Relaxed point defects in In4Sn3O12 (P-1)

Each is one defect in a periodic cell, named by the atoms that it adds and removes. Nearby atoms may have rearranged, and its site needn't be the most stable one. Unless it was free, the lattice is the bulk crystal's, which may come from another functional.

Co in place of one Sn atom (CoIn24O72Sn17, charge -1), loosely relaxed in r2SCAN:
114
Lattice="-7.1883 6.1933 -0.009 2.0948 2.4185 -12.0969 -11.3367 -6.1997 -0.0059" pbc="T T T"
O -7.805 -1.314 -11.658
O -11.017 3.337 -11.705
O -4.832 3.337 -11.665
O -8.794 4.808 -11.708
O -2.657 4.875 -11.664
O -10.029 -2.849 -11.628
In -12.903 4.248 -11.502
In -6.724 4.213 -11.531
In -0.584 4.257 -11.477
Sn -10.923 1.337 -11.04
Sn -4.746 1.317 -11.02
Sn -5.78 7.513 -10.978
O -13.015 1.568 -10.939
O -6.83 1.57 -10.941
O -0.688 1.552 -10.928
O -10.64 -0.509 -10.196
O -4.437 -0.525 -10.187
O -5.466 5.658 -10.176
In -8.78 -1.752 -9.859
In -9.788 4.407 -9.903
In -3.619 4.418 -9.873
O -15.773 2.221 -9.674
O -9.594 2.206 -9.71
O -3.415 2.202 -9.703
O -7.435 3.841 -9.458
O -6.407 -2.333 -9.43
O -1.268 3.85 -9.431
Sn -13.838 1.847 -9.054
Sn -7.664 1.835 -9.059
Sn -1.495 1.831 -9.044
O -14.214 -0.138 -8.606
O -8.031 -0.141 -8.595
O -9.039 6.035 -8.611
O -11.945 1.359 -8.519
O -5.757 1.358 -8.524
O 0.42 1.357 -8.536
In -11.666 -0.784 -8.276
In -5.483 -0.776 -8.253
In -6.516 5.386 -8.268
O -9.802 -1.964 -7.958
O -10.81 4.195 -7.977
O -4.625 4.187 -7.964
In -9.575 -3.916 -7.189
In -4.427 2.244 -7.155
In -10.619 2.261 -7.169
O -14.58 2.143 -7.133
O -8.443 2.059 -7.14
O -2.249 2.099 -7.13
Sn -14.819 -0.697 -6.685
Sn -9.658 5.486 -6.672
O -12.818 -1.356 -6.583
Sn -8.66 -0.608 -6.629
O -7.664 4.802 -6.568
O -5.312 6.369 -6.553
O -6.655 -1.266 -6.531
O -10.514 0.182 -6.519
O -4.297 0.164 -6.501
O -11.102 -3.985 -5.588
O -5.95 2.215 -5.553
O -8.767 -2.42 -5.541
O -12.12 2.205 -5.522
O -9.799 3.705 -5.527
O -3.614 3.729 -5.523
Sn -6.751 -3.083 -5.42
Sn -7.839 2.934 -5.355
Sn -1.591 3.072 -5.432
O -14.18 0.292 -4.997
O -1.832 0.301 -4.97
In -11.982 0.138 -4.853
O -8.093 0.455 -4.915
In -6.849 6.304 -4.94
In -5.918 0.165 -4.807
O -11.783 -1.828 -4.16
O -5.59 -1.806 -4.144
O -6.694 4.349 -4.137
In -9.883 -2.961 -3.828
In -10.875 3.13 -3.787
In -4.785 3.208 -3.831
O -16.849 1.043 -3.614
O -7.419 -3.627 -3.514
O -10.602 0.971 -3.459
O -4.5 1.069 -3.52
O -2.213 2.549 -3.504
O -8.512 2.48 -3.415
Sn -14.949 0.572 -3.086
Co -8.774 0.597 -3.045
Sn -2.58 0.575 -3.042
O -15.177 -1.44 -2.686
O -8.961 -1.328 -2.729
O -9.998 4.764 -2.668
O -13.004 0.191 -2.502
O -6.894 0.255 -2.535
O -0.652 0.2 -2.399
In -12.797 -2.018 -2.265
In -6.696 -1.936 -2.289
In -7.69 4.149 -2.244
O -10.931 -3.246 -1.938
O -11.995 2.942 -1.942
O -5.815 2.971 -1.921
O -9.475 0.784 -1.251
O -15.763 0.841 -1.193
O -3.412 0.857 -1.162
Sn -11.573 1.065 -1.246
Sn -5.526 1.094 -1.188
Sn -10.659 -5.09 -1.096
In -9.641 -1.745 -0.706
In -15.872 -1.823 -0.636
In -3.527 -1.842 -0.631
O -13.778 -2.436 -0.477
O -7.597 -2.444 -0.468
O -11.565 -0.923 -0.51
O -5.412 -0.92 -0.519
O -8.623 3.759 -0.434
O -6.415 5.284 -0.431

Co in place of one Sn atom (CoIn24O72Sn17, charge +1, atomic moments summing to 1.9 μB), loosely relaxed in r2SCAN:
114
Lattice="-7.1883 6.1933 -0.009 2.0948 2.4185 -12.0969 -11.3367 -6.1997 -0.0059" pbc="T T T"
O -7.811 -1.342 -11.657
O -11.032 3.329 -11.667
O -4.825 3.344 -11.673
O -8.782 4.783 -11.688
O -2.641 4.88 -11.671
O -10.021 -2.863 -11.641
In -12.92 4.23 -11.477
In -6.708 4.213 -11.5
In -0.564 4.259 -11.477
Sn -10.93 1.32 -10.982
Sn -4.757 1.324 -11.02
O -6.851 1.649 -10.993
Sn -5.778 7.51 -10.983
O -0.688 1.529 -10.936
O -13.012 1.577 -10.926
O -10.63 -0.528 -10.182
O -4.437 -0.528 -10.202
O -5.463 5.652 -10.189
In -8.788 -1.783 -9.857
In -9.78 4.418 -9.862
In -3.603 4.428 -9.871
O -15.77 2.206 -9.675
O -9.601 2.215 -9.665
O -3.413 2.206 -9.721
O -6.42 -2.337 -9.422
O -7.444 3.842 -9.424
O -1.269 3.849 -9.439
Sn -7.668 1.831 -9.057
Sn -1.493 1.835 -9.055
Sn -13.839 1.842 -9.041
O -14.206 -0.14 -8.594
O -8.029 -0.147 -8.618
O -5.751 1.358 -8.578
O -9.041 6.041 -8.61
O -11.934 1.358 -8.52
O 0.42 1.363 -8.545
In -11.68 -0.794 -8.275
In -5.495 -0.78 -8.276
In -6.503 5.41 -8.278
O -9.803 -1.974 -7.952
O -10.818 4.204 -7.957
O -4.634 4.202 -7.972
In -9.58 -3.926 -7.187
In -10.605 2.261 -7.162
In -4.432 2.263 -7.195
O -8.409 1.98 -7.066
O -14.578 2.149 -7.123
O -2.259 2.084 -7.137
Sn -14.834 -0.692 -6.681
Sn -8.675 -0.636 -6.66
Sn -9.666 5.525 -6.683
O -12.828 -1.356 -6.571
O -7.661 4.841 -6.578
O -6.668 -1.255 -6.534
O -10.507 0.176 -6.527
O -4.313 0.187 -6.525
O -5.322 6.376 -6.537
O -11.117 -3.983 -5.577
O -5.959 2.205 -5.554
O -8.779 -2.43 -5.531
O -12.113 2.206 -5.489
O -9.785 3.734 -5.536
O -3.632 3.728 -5.532
Sn -6.764 -3.091 -5.405
Sn -7.787 3.073 -5.419
Sn -1.618 3.051 -5.434
O -14.197 0.321 -4.995
O -1.857 0.318 -4.971
In -12.02 0.101 -4.909
In -5.841 0.145 -4.91
In -6.854 6.337 -4.91
O -8.044 0.211 -4.771
O -11.816 -1.84 -4.151
O -5.609 -1.79 -4.123
O -6.67 4.37 -4.134
In -9.916 -2.967 -3.84
In -10.876 3.144 -3.812
In -4.75 3.193 -3.818
O -10.419 0.944 -3.737
O -16.852 1.055 -3.57
O -7.437 -3.602 -3.486
O -8.427 2.454 -3.499
O -2.292 2.543 -3.504
O -4.58 1.006 -3.448
Sn -14.934 0.586 -3.075
Co -8.768 0.592 -3.079
Sn -2.598 0.559 -3.037
O -15.128 -1.425 -2.679
O -9.024 -1.294 -2.686
O -9.97 4.734 -2.682
O -12.92 0.236 -2.541
O -0.654 0.202 -2.431
O -7.05 0.278 -2.383
In -12.816 -2.012 -2.266
In -6.685 -1.942 -2.271
In -7.66 4.156 -2.232
O -11.955 2.91 -1.962
O -10.941 -3.24 -1.933
O -5.791 2.978 -1.93
O -9.533 0.988 -1.42
O -15.74 0.828 -1.178
Sn -5.496 1.12 -1.16
Sn -10.655 -5.11 -1.122
O -3.394 0.837 -1.15
Sn -11.679 1.09 -1.107
In -15.851 -1.801 -0.63
In -9.68 -1.85 -0.646
In -3.513 -1.837 -0.64
O -5.425 -0.922 -0.573
O -7.612 -2.453 -0.469
O -13.752 -2.415 -0.457
O -11.531 -0.887 -0.472
O -6.415 5.274 -0.458
O -8.62 3.735 -0.447

Co in place of one Sn atom (CoIn24O72Sn17, charge +3, atomic moments summing to 3.6 μB), loosely relaxed in r2SCAN:
114
Lattice="-7.1883 6.1933 -0.009 2.0948 2.4185 -12.0969 -11.3367 -6.1997 -0.0059" pbc="T T T"
O -7.806 -1.346 -11.658
O -11.033 3.329 -11.658
O -4.819 3.345 -11.694
O -8.786 4.788 -11.698
O -2.631 4.886 -11.669
O -10.008 -2.864 -11.641
In -12.922 4.221 -11.474
In -6.711 4.209 -11.498
In -0.551 4.267 -11.472
Sn -10.933 1.317 -10.977
Sn -4.765 1.328 -11.021
O -6.854 1.671 -11.002
Sn -5.778 7.496 -11.023
O -0.682 1.534 -10.936
O -13.015 1.581 -10.916
O -10.632 -0.528 -10.172
O -4.445 -0.529 -10.208
O -5.468 5.653 -10.193
In -8.798 -1.776 -9.863
In -9.779 4.419 -9.869
In -3.605 4.441 -9.876
O -15.792 2.191 -9.674
O -3.416 2.21 -9.736
O -9.612 2.209 -9.645
O -6.439 -2.342 -9.422
O -7.455 3.844 -9.424
O -1.276 3.856 -9.438
Sn -7.67 1.835 -9.061
Sn -1.5 1.847 -9.067
Sn -13.839 1.841 -9.035
O -14.209 -0.133 -8.586
O -8.01 -0.149 -8.632
O -5.744 1.365 -8.596
O -9.019 6.051 -8.616
O -11.937 1.356 -8.501
O 0.424 1.376 -8.536
In -11.681 -0.799 -8.268
In -5.498 -0.78 -8.281
In -6.497 5.403 -8.284
O -10.812 4.215 -7.964
O -4.632 4.204 -7.978
O -9.799 -1.97 -7.95
In -9.581 -3.913 -7.156
In -10.597 2.268 -7.163
In -4.432 2.268 -7.197
O -2.254 2.082 -7.143
O -14.58 2.165 -7.122
O -8.399 1.94 -7.048
Sn -14.846 -0.698 -6.678
Sn -8.673 -0.628 -6.683
Sn -9.662 5.534 -6.687
O -12.835 -1.354 -6.566
O -7.662 4.841 -6.585
O -6.667 -1.246 -6.527
O -10.508 0.182 -6.503
O -4.309 0.192 -6.539
O -5.332 6.38 -6.541
O -11.117 -3.981 -5.565
O -5.957 2.198 -5.551
O -8.776 -2.41 -5.519
O -9.786 3.732 -5.548
O -3.638 3.726 -5.536
Sn -6.766 -3.091 -5.399
O -12.1 2.207 -5.448
Sn -7.781 3.082 -5.429
Sn -1.623 3.052 -5.434
O -14.218 0.342 -5.005
O -1.86 0.318 -4.97
In -12.054 0.094 -4.92
In -5.809 0.147 -4.931
In -6.858 6.329 -4.915
O -8.039 0.181 -4.753
O -11.81 -1.832 -4.147
O -5.627 -1.775 -4.105
O -6.674 4.364 -4.135
In -9.924 -2.978 -3.843
In -10.87 3.177 -3.821
In -4.75 3.195 -3.817
O -10.366 0.878 -3.727
O -16.86 1.042 -3.557
O -7.456 -3.603 -3.484
O -8.46 2.449 -3.52
O -2.296 2.545 -3.507
O -4.599 0.995 -3.415
Co -8.771 0.539 -3.08
Sn -14.93 0.579 -3.071
Sn -2.595 0.566 -3.035
O -15.117 -1.428 -2.68
O -9.014 -1.303 -2.671
O -9.959 4.741 -2.681
O -12.901 0.244 -2.565
O -0.647 0.207 -2.432
O -7.109 0.333 -2.379
In -12.816 -2.014 -2.261
In -6.654 -1.988 -2.255
In -7.659 4.148 -2.239
O -11.932 2.896 -1.987
O -10.93 -3.235 -1.937
O -5.793 2.975 -1.932
O -9.551 0.963 -1.417
O -15.731 0.82 -1.175
Sn -10.643 -5.109 -1.126
O -3.369 0.834 -1.138
Sn -11.696 1.087 -1.093
Sn -5.457 1.139 -1.143
In -9.693 -1.855 -0.626
In -15.843 -1.793 -0.629
In -3.511 -1.829 -0.641
O -5.437 -0.917 -0.62
O -13.751 -2.412 -0.451
O -7.615 -2.445 -0.472
O -11.541 -0.891 -0.47
O -8.624 3.724 -0.459
O -6.412 5.272 -0.468

Co in place of one Sn atom (CoIn24O72Sn17, charge -2, atomic moments summing to 2.9 μB), loosely relaxed in r2SCAN:
114
Lattice="-7.1883 6.1933 -0.009 2.0948 2.4185 -12.0969 -11.3367 -6.1997 -0.0059" pbc="T T T"
O -4.854 3.345 -11.663
O -2.647 4.892 -11.662
O -7.789 -1.307 -11.615
O -11.044 3.346 -11.645
O -8.842 4.843 -11.646
O -10.041 -2.861 -11.543
In -12.976 4.189 -11.521
In -6.749 4.245 -11.483
In -0.555 4.284 -11.49
Sn -10.936 1.331 -11.008
Sn -4.774 1.312 -11.015
O -6.854 1.582 -10.951
Sn -5.761 7.523 -11.028
O -0.688 1.498 -10.923
O -13.015 1.561 -10.897
O -10.644 -0.5 -10.172
O -4.469 -0.527 -10.18
O -5.482 5.669 -10.188
In -8.806 -1.812 -9.896
In -9.827 4.421 -9.868
In -3.624 4.43 -9.877
O -9.622 2.213 -9.658
O -3.438 2.208 -9.699
O -15.781 2.168 -9.629
O -6.424 -2.363 -9.412
O -7.445 3.849 -9.436
O -1.274 3.851 -9.446
Sn -7.678 1.835 -9.059
Sn -1.503 1.838 -9.063
Sn -13.848 1.833 -9.024
O -14.21 -0.154 -8.604
O -8.042 -0.148 -8.598
O -9.073 6.049 -8.615
O -11.959 1.347 -8.472
O -5.776 1.356 -8.537
O 0.379 1.361 -8.497
In -11.671 -0.792 -8.282
In -5.514 -0.79 -8.286
In -6.509 5.418 -8.278
O -9.804 -1.998 -7.96
O -10.83 4.199 -7.962
O -4.643 4.205 -7.981
In -9.596 -3.946 -7.17
O -2.268 2.122 -7.153
In -10.589 2.261 -7.175
In -4.429 2.268 -7.203
O -14.606 2.079 -7.098
O -8.418 2.119 -7.131
Sn -14.832 -0.665 -6.677
Sn -8.651 -0.698 -6.675
Sn -9.672 5.514 -6.696
O -6.646 -1.357 -6.572
O -12.822 -1.339 -6.595
O -4.32 0.177 -6.555
O -7.665 4.859 -6.584
O -5.335 6.357 -6.558
O -10.471 0.173 -6.53
O -11.139 -3.976 -5.589
O -12.121 2.236 -5.566
O -5.947 2.219 -5.586
O -3.622 3.748 -5.552
O -8.781 -2.455 -5.506
O -9.791 3.747 -5.534
Sn -6.773 -3.126 -5.401
Sn -7.77 3.095 -5.428
Sn -1.613 3.089 -5.447
O -14.16 0.301 -4.98
O -8.001 0.31 -4.987
O -1.868 0.331 -5.023
In -12.009 0.144 -4.921
In -5.827 0.148 -4.922
In -6.876 6.353 -4.856
O -11.79 -1.801 -4.182
O -6.598 4.383 -4.173
O -5.606 -1.787 -4.144
In -9.946 -3.012 -3.791
O -16.712 1.098 -3.784
In -10.931 3.197 -3.828
In -4.739 3.19 -3.834
O -4.475 1.048 -3.582
O -10.649 1.058 -3.603
O -14.495 2.546 -3.476
O -8.388 2.575 -3.507
O -2.235 2.564 -3.527
Sn -8.749 0.587 -3.059
Sn -2.558 0.57 -3.064
Sn -14.93 0.568 -3.031
O -15.135 -1.457 -2.715
O -8.957 -1.425 -2.675
O -10.037 4.763 -2.677
O -0.625 0.203 -2.553
O -12.966 0.181 -2.436
O -6.811 0.228 -2.438
In -12.767 -2.039 -2.251
In -6.628 -1.985 -2.243
In -7.605 4.253 -2.225
O -10.963 -3.219 -1.922
O -11.972 2.935 -1.924
O -5.782 2.951 -1.945
O -15.738 0.733 -1.168
O -9.585 0.887 -1.195
O -3.39 0.87 -1.176
Co -10.714 -5.084 -1.057
Sn -11.666 1.088 -1.108
Sn -5.475 1.124 -1.115
In -15.882 -1.708 -0.659
In -9.711 -1.916 -0.64
In -3.516 -1.846 -0.631
O -13.792 -2.399 -0.461
O -7.59 -2.449 -0.459
O -5.394 -0.912 -0.473
O -8.648 3.714 -0.485
O -6.477 5.23 -0.468
O -11.55 -0.9 -0.415

Co in place of one Sn atom (CoIn24O72Sn17, atomic moments summing to 1 μB), loosely relaxed in r2SCAN:
114
Lattice="-7.1883 6.1933 -0.009 2.0948 2.4185 -12.0969 -11.3367 -6.1997 -0.0059" pbc="T T T"
O -7.807 -1.315 -11.657
O -11.021 3.338 -11.709
O -4.831 3.335 -11.683
O -8.79 4.799 -11.713
O -2.652 4.874 -11.67
O -10.025 -2.851 -11.627
In -12.91 4.243 -11.499
In -6.716 4.221 -11.516
In -0.578 4.258 -11.475
Sn -10.929 1.335 -11.032
Sn -4.752 1.32 -11.023
O -6.834 1.587 -10.953
Sn -5.781 7.513 -10.968
O -0.691 1.547 -10.933
O -13.015 1.574 -10.937
O -10.645 -0.51 -10.195
O -4.443 -0.529 -10.205
O -5.462 5.652 -10.181
In -8.788 -1.758 -9.86
In -9.787 4.407 -9.898
In -3.612 4.421 -9.871
O -15.774 2.22 -9.67
O -9.599 2.208 -9.707
O -3.418 2.201 -9.717
O -7.441 3.84 -9.454
O -6.409 -2.334 -9.428
O -1.274 3.847 -9.434
Sn -13.841 1.847 -9.051
Sn -7.667 1.831 -9.062
Sn -1.498 1.828 -9.049
O -14.214 -0.136 -8.602
O -8.035 -0.146 -8.605
O 0.419 1.353 -8.55
O -9.043 6.033 -8.613
O -11.949 1.358 -8.51
O -5.758 1.351 -8.535
In -11.68 -0.787 -8.279
In -5.488 -0.78 -8.258
In -6.516 5.385 -8.272
O -9.812 -1.964 -7.956
O -10.81 4.195 -7.964
O -4.628 4.185 -7.967
In -9.584 -3.921 -7.199
In -4.427 2.243 -7.168
In -10.619 2.257 -7.17
O -8.44 2.033 -7.133
O -14.588 2.15 -7.131
O -2.254 2.091 -7.134
Sn -14.829 -0.697 -6.686
Sn -9.66 5.487 -6.676
O -12.826 -1.355 -6.579
Sn -8.672 -0.616 -6.647
O -7.669 4.796 -6.572
O -5.322 6.367 -6.553
O -6.665 -1.261 -6.525
O -10.52 0.182 -6.509
O -4.302 0.161 -6.5
O -11.111 -3.988 -5.589
O -5.948 2.209 -5.552
O -8.779 -2.415 -5.535
O -12.123 2.207 -5.496
O -9.787 3.682 -5.511
O -3.622 3.73 -5.523
Sn -6.769 -3.087 -5.418
Sn -7.827 2.943 -5.376
Sn -1.601 3.068 -5.439
O -14.193 0.312 -5.001
O -1.841 0.289 -4.969
In -12.002 0.127 -4.873
O -8.098 0.438 -4.905
In -6.857 6.297 -4.943
In -5.906 0.162 -4.833
O -11.787 -1.826 -4.159
O -5.606 -1.799 -4.136
O -6.719 4.333 -4.129
In -9.902 -2.983 -3.849
In -10.907 3.157 -3.801
In -4.779 3.201 -3.828
O -16.854 1.031 -3.619
O -7.454 -3.604 -3.5
O -10.572 0.968 -3.47
O -4.52 1.048 -3.494
O -2.224 2.546 -3.509
O -8.472 2.425 -3.401
Sn -14.953 0.574 -3.085
Co -8.781 0.596 -3.051
Sn -2.582 0.571 -3.042
O -15.172 -1.439 -2.686
O -9.011 -1.258 -2.742
O -9.978 4.746 -2.674
O -12.987 0.208 -2.524
O -6.931 0.264 -2.544
O -0.652 0.21 -2.401
In -12.804 -2.017 -2.27
In -6.668 -1.948 -2.281
In -7.674 4.169 -2.222
O -11.982 2.931 -1.955
O -10.909 -3.234 -1.947
O -5.815 2.968 -1.926
O -9.48 0.807 -1.272
O -15.762 0.843 -1.194
O -3.403 0.842 -1.158
Sn -11.598 1.068 -1.217
Sn -5.511 1.103 -1.181
Sn -10.658 -5.089 -1.094
In -9.658 -1.764 -0.687
In -15.867 -1.817 -0.633
In -3.52 -1.837 -0.631
O -5.422 -0.923 -0.556
O -13.772 -2.433 -0.477
O -7.615 -2.432 -0.493
O -11.564 -0.916 -0.512
O -8.622 3.755 -0.434
O -6.417 5.281 -0.436

Co in place of one Sn atom (CoIn24O72Sn17, charge +2, atomic moments summing to 2.8 μB), loosely relaxed in r2SCAN:
114
Lattice="-7.1883 6.1933 -0.009 2.0948 2.4185 -12.0969 -11.3367 -6.1997 -0.0059" pbc="T T T"
O -7.806 -1.346 -11.658
O -11.033 3.328 -11.663
O -4.824 3.342 -11.7
O -8.785 4.787 -11.696
O -2.631 4.885 -11.669
O -10.011 -2.863 -11.642
In -12.924 4.223 -11.471
In -6.705 4.22 -11.493
In -0.551 4.262 -11.469
Sn -10.933 1.318 -10.971
Sn -4.763 1.331 -11.015
O -6.855 1.664 -11.002
Sn -5.773 7.511 -10.983
O -0.685 1.534 -10.94
O -13.01 1.584 -10.918
O -10.628 -0.528 -10.175
O -4.441 -0.528 -10.216
O -5.458 5.649 -10.193
In -8.791 -1.788 -9.862
In -9.78 4.421 -9.863
In -3.596 4.438 -9.868
O -15.77 2.205 -9.669
O -9.605 2.216 -9.653
O -3.41 2.215 -9.737
O -6.421 -2.337 -9.417
O -7.45 3.844 -9.423
O -1.272 3.851 -9.437
Sn -7.668 1.832 -9.06
Sn -1.493 1.836 -9.061
Sn -13.84 1.844 -9.035
O -14.204 -0.136 -8.585
O -8.023 -0.15 -8.632
O -5.746 1.358 -8.596
O -9.042 6.044 -8.618
O -11.935 1.356 -8.506
O 0.419 1.364 -8.548
In -11.689 -0.795 -8.273
In -5.495 -0.781 -8.282
In -6.503 5.413 -8.282
O -10.817 4.207 -7.955
O -4.637 4.204 -7.974
O -9.808 -1.971 -7.949
In -9.586 -3.927 -7.192
In -10.599 2.263 -7.166
In -4.432 2.266 -7.207
O -8.401 1.948 -7.05
O -2.26 2.08 -7.14
O -14.582 2.162 -7.117
Sn -14.846 -0.694 -6.68
Sn -8.68 -0.637 -6.688
Sn -9.663 5.534 -6.692
O -12.834 -1.354 -6.564
O -7.664 4.84 -6.582
O -6.671 -1.248 -6.528
O -10.509 0.182 -6.501
O -4.311 0.189 -6.537
O -5.33 6.378 -6.536
O -11.118 -3.98 -5.571
O -5.955 2.201 -5.555
O -8.78 -2.413 -5.521
O -9.784 3.725 -5.54
O -3.636 3.728 -5.533
Sn -6.772 -3.094 -5.401
O -12.105 2.208 -5.449
Sn -1.623 3.05 -5.438
Sn -7.779 3.082 -5.427
O -14.212 0.338 -5.001
O -1.863 0.314 -4.972
In -12.05 0.094 -4.919
In -5.815 0.149 -4.935
In -6.858 6.336 -4.906
O -8.043 0.184 -4.762
O -11.81 -1.832 -4.145
O -5.627 -1.772 -4.109
O -6.674 4.365 -4.131
In -9.925 -2.987 -3.847
In -10.884 3.181 -3.822
In -4.748 3.193 -3.816
O -10.369 0.899 -3.73
O -16.855 1.046 -3.56
O -7.448 -3.597 -3.48
O -8.426 2.44 -3.511
O -2.297 2.545 -3.509
O -4.596 0.994 -3.425
Co -8.772 0.547 -3.083
Sn -14.936 0.584 -3.073
Sn -2.593 0.563 -3.036
O -15.12 -1.426 -2.677
O -9.039 -1.291 -2.677
O -9.965 4.736 -2.683
O -12.904 0.245 -2.562
O -0.651 0.205 -2.438
O -7.104 0.316 -2.385
In -12.818 -2.013 -2.263
In -6.651 -1.983 -2.254
In -7.654 4.158 -2.228
O -11.936 2.897 -1.982
O -10.933 -3.235 -1.937
O -5.79 2.973 -1.931
O -9.547 0.975 -1.419
O -15.732 0.826 -1.175
Sn -10.65 -5.114 -1.129
O -3.374 0.834 -1.143
Sn -11.694 1.087 -1.092
Sn -5.462 1.136 -1.142
In -9.692 -1.861 -0.627
In -15.844 -1.793 -0.625
In -3.504 -1.826 -0.638
O -5.433 -0.918 -0.616
O -13.749 -2.413 -0.453
O -7.617 -2.441 -0.476
O -11.538 -0.89 -0.47
O -6.412 5.271 -0.464
O -8.619 3.732 -0.45
